Relaxed structures: Fm-3m TiN(100) on Amm2 KNbO3(010)

8 cells of TiN(100) on 3 of KNbO3(010), with [011] along [001]; the film is strained by −0.6% and −4.8% in the plane and +1.1% along its normal. The learned potential PET-MAD placed the film on the substrate, for up to three pairs of terminations. DFT then relaxed up to 6 Å on each side of the interface, with the rest of the substrate held and the rest of the film rigid, and the same atoms of each slab alone.

The interface (21 K, 48 N, 21 Nb, 63 O and 48 Ti atoms), relaxed in r2SCAN+rVV10:
201
Lattice="0 5.7014 0 -11.8963 0 0 0 0 46.08" pbc="T T F"
O -9.913 1.568 6.754
O -5.947 1.568 6.754
O -1.982 1.568 6.754
K -11.895 0.03 7.719
K -7.929 0.03 7.719
K -3.964 0.03 7.719
O -7.931 3.104 8.01
O -3.966 3.104 8.01
O 0 3.104 8.01
Nb -9.914 2.7 8.108
Nb -5.949 2.7 8.108
Nb -1.983 2.7 8.108
O -9.914 4.515 9.339
O -5.948 4.515 9.339
O -1.983 4.515 9.339
O -9.914 1.567 9.542
O -5.949 1.567 9.542
O -1.984 1.567 9.542
O -7.932 0.091 10.879
O -3.967 0.091 10.879
O -0.002 0.091 10.879
K -11.893 2.858 10.904
K -7.928 2.858 10.904
K -3.962 2.858 10.904
Nb -9.899 5.601 10.856
Nb -5.934 5.601 10.856
Nb -1.968 5.601 10.856
O -9.914 1.504 12.297
O -5.948 1.504 12.297
O -1.983 1.504 12.297
O -9.914 4.355 12.272
O -5.948 4.355 12.272
O -1.983 4.355 12.272
Nb -9.914 2.756 13.705
Nb -5.948 2.756 13.705
Nb -1.983 2.756 13.705
O -7.931 2.938 13.705
O -3.965 2.938 13.705
O 0 2.938 13.705
K -7.931 5.684 13.705
K -3.965 5.684 13.705
K 0 5.684 13.705
O -9.914 1.504 15.113
O -5.948 1.504 15.113
O -1.983 1.504 15.113
O -9.914 4.355 15.138
O -5.948 4.355 15.138
O -1.983 4.355 15.138
O -7.931 0.087 16.547
O -3.965 0.087 16.547
O 0 0.087 16.547
K -7.931 2.833 16.547
K -3.965 2.833 16.547
K 0 2.833 16.547
Nb -9.914 5.606 16.547
Nb -5.948 5.606 16.547
Nb -1.983 5.606 16.547
O -9.914 1.504 17.98
O -5.948 1.504 17.98
O -1.983 1.504 17.98
O -9.914 4.355 17.955
O -5.948 4.355 17.955
O -1.983 4.355 17.955
Nb -9.914 2.756 19.388
Nb -5.948 2.756 19.388
Nb -1.983 2.756 19.388
O -7.931 2.938 19.388
O -3.965 2.938 19.388
O 0 2.938 19.388
K -7.931 5.684 19.388
K -3.965 5.684 19.388
K 0 5.684 19.388
O -1.983 1.449 20.821
O -9.916 1.454 20.846
O -5.948 1.454 20.845
O -9.906 4.308 20.928
O -5.958 4.307 20.928
O -1.983 4.304 20.918
K -11.874 2.877 22.154
K -7.932 2.882 22.184
K -3.986 2.877 22.154
Nb -9.908 5.678 22.192
Nb -5.957 5.678 22.191
Nb -1.984 5.684 22.175
O -11.888 0.079 22.324
O -7.933 0.098 22.312
O -3.977 0.079 22.323
O -1.982 1.666 23.564
O -9.88 1.609 23.684
O -5.984 1.612 23.68
O -9.843 4.531 23.905
O -6.028 4.535 23.906
O -1.988 4.641 23.881
Nb -1.978 2.945 24.843
Nb -9.929 2.895 24.959
Nb -5.922 2.897 24.955
O -3.948 3.208 24.983
O -0.029 3.21 24.987
K -7.93 0.167 25.228
K -3.926 0.212 25.185
K -0.043 0.21 25.184
O -7.938 3.028 25.378
O -10.341 1.888 26.533
O -5.54 1.884 26.533
O -1.993 1.906 26.452
Ti -1.997 1.895 28.346
Ti -10.865 1.893 28.387
Ti -5.024 1.892 28.386
N -3.503 0.451 28.513
N -0.491 0.451 28.513
N -3.5 3.323 28.544
N -0.494 3.324 28.543
N -9.407 0.44 28.613
N -6.484 0.44 28.613
N -9.412 3.337 28.63
N -6.479 3.336 28.629
Ti -7.945 1.896 28.745
Ti -1.997 4.74 28.725
Ti -10.91 4.738 28.75
Ti -7.945 4.734 28.79
Ti -4.981 4.738 28.75
Ti -3.481 0.492 30.729
Ti -0.514 0.492 30.729
N -10.925 1.888 30.668
N -7.946 1.889 30.731
N -4.966 1.888 30.668
N -1.997 1.888 30.652
Ti -3.479 3.285 30.728
Ti -0.515 3.286 30.728
N -10.933 4.74 30.716
N -7.946 4.74 30.743
N -4.958 4.74 30.716
N -1.997 4.74 30.689
Ti -9.452 0.475 30.775
Ti -6.439 0.475 30.775
Ti -9.454 3.303 30.78
Ti -6.436 3.303 30.78
Ti -10.926 1.889 32.826
Ti -7.946 1.889 32.815
Ti -4.965 1.889 32.827
Ti -1.998 1.888 32.814
Ti -10.925 4.74 32.813
Ti -7.946 4.739 32.842
Ti -4.966 4.74 32.813
Ti -1.997 4.739 32.79
N -9.437 0.466 32.899
N -6.454 0.466 32.899
N -3.481 0.466 32.876
N -0.514 0.466 32.876
N -9.437 3.312 32.901
N -6.454 3.312 32.901
N -3.481 3.312 32.878
N -0.514 3.312 32.878
Ti -9.433 0.464 35.016
Ti -6.459 0.464 35.016
Ti -3.485 0.464 35.016
Ti -0.511 0.464 35.016
N -10.919 1.888 34.984
N -7.945 1.888 34.984
N -4.971 1.888 34.984
N -1.997 1.888 34.984
Ti -9.433 3.315 35.016
Ti -6.459 3.315 35.016
Ti -3.485 3.315 35.016
Ti -0.511 3.315 35.016
N -10.919 4.739 34.984
N -7.945 4.739 34.984
N -4.971 4.739 34.984
N -1.997 4.739 34.984
N -9.434 0.462 37.132
N -6.46 0.462 37.132
N -3.485 0.462 37.132
N -0.511 0.462 37.132
Ti -10.922 1.888 37.11
Ti -7.949 1.888 37.11
Ti -4.974 1.888 37.11
Ti -2 1.888 37.11
N -9.434 3.313 37.132
N -6.46 3.313 37.132
N -3.485 3.313 37.132
N -0.511 3.313 37.132
Ti -10.922 4.739 37.11
Ti -7.949 4.739 37.11
Ti -4.974 4.739 37.11
Ti -2 4.739 37.11
Ti -9.433 0.462 39.139
Ti -6.459 0.462 39.139
Ti -3.485 0.462 39.139
Ti -0.511 0.462 39.139
Ti -9.433 3.313 39.139
Ti -6.459 3.313 39.139
Ti -3.485 3.313 39.139
Ti -0.511 3.313 39.139
N -10.92 1.889 39.351
N -7.946 1.889 39.351
N -4.971 1.889 39.351
N -1.997 1.889 39.351
N -10.92 4.74 39.351
N -7.946 4.74 39.351
N -4.971 4.74 39.351
N -1.997 4.74 39.351

The strained slab of Fm-3m TiN(100) alone (48 N and 48 Ti atoms), relaxed in r2SCAN+rVV10:
96
Lattice="0 5.7014 0 -11.8963 0 0 0 0 24" pbc="T T F"
N -9.441 0.472 6.599
N -6.467 0.472 6.599
N -3.493 0.472 6.599
N -0.518 0.472 6.599
N -9.441 3.323 6.599
N -6.467 3.323 6.599
N -3.493 3.323 6.599
N -0.518 3.323 6.599
Ti -10.928 1.898 6.794
Ti -7.954 1.898 6.794
Ti -4.98 1.898 6.794
Ti -2.006 1.898 6.794
Ti -10.928 4.748 6.794
Ti -7.954 4.748 6.794
Ti -4.979 4.748 6.794
Ti -2.006 4.748 6.794
Ti -9.441 0.472 8.829
Ti -6.467 0.472 8.829
Ti -3.493 0.472 8.829
Ti -0.518 0.472 8.829
N -10.928 1.898 8.782
N -7.954 1.898 8.782
N -4.979 1.898 8.782
N -2.005 1.898 8.782
Ti -9.441 3.323 8.829
Ti -6.467 3.323 8.829
Ti -3.493 3.323 8.829
Ti -0.518 3.323 8.829
N -10.928 4.748 8.782
N -7.953 4.748 8.782
N -4.979 4.748 8.782
N -2.005 4.748 8.782
Ti -10.928 1.898 10.885
Ti -7.954 1.898 10.885
Ti -4.98 1.898 10.885
Ti -2.005 1.898 10.885
Ti -10.928 4.748 10.885
Ti -7.954 4.748 10.885
Ti -4.98 4.748 10.885
Ti -2.005 4.748 10.885
N -9.441 0.472 10.96
N -6.467 0.472 10.96
N -3.493 0.472 10.96
N -0.518 0.472 10.96
N -9.441 3.323 10.96
N -6.467 3.323 10.96
N -3.492 3.323 10.96
N -0.518 3.323 10.96
Ti -9.441 0.473 13.085
Ti -6.467 0.473 13.085
Ti -3.493 0.473 13.085
Ti -0.519 0.473 13.085
N -10.927 1.897 13.054
N -7.953 1.897 13.054
N -4.979 1.897 13.054
N -2.005 1.897 13.054
Ti -9.441 3.324 13.085
Ti -6.467 3.324 13.085
Ti -3.493 3.324 13.085
Ti -0.519 3.324 13.085
N -10.927 4.748 13.054
N -7.953 4.748 13.054
N -4.979 4.748 13.054
N -2.005 4.748 13.054
N -9.441 0.471 15.201
N -6.467 0.471 15.201
N -3.493 0.471 15.201
N -0.519 0.471 15.201
Ti -10.93 1.897 15.179
Ti -7.956 1.897 15.179
Ti -4.982 1.897 15.179
Ti -2.008 1.897 15.179
N -9.441 3.322 15.201
N -6.467 3.322 15.201
N -3.493 3.322 15.201
N -0.519 3.322 15.201
Ti -10.93 4.747 15.179
Ti -7.956 4.747 15.179
Ti -4.982 4.747 15.179
Ti -2.008 4.747 15.179
Ti -9.441 0.471 17.208
Ti -6.467 0.471 17.208
Ti -3.493 0.471 17.208
Ti -0.519 0.471 17.208
Ti -9.441 3.322 17.208
Ti -6.467 3.322 17.208
Ti -3.493 3.322 17.208
Ti -0.519 3.322 17.208
N -10.927 1.898 17.42
N -7.953 1.898 17.42
N -4.979 1.898 17.42
N -2.005 1.898 17.42
N -10.927 4.749 17.42
N -7.953 4.749 17.42
N -4.979 4.749 17.42
N -2.005 4.749 17.42
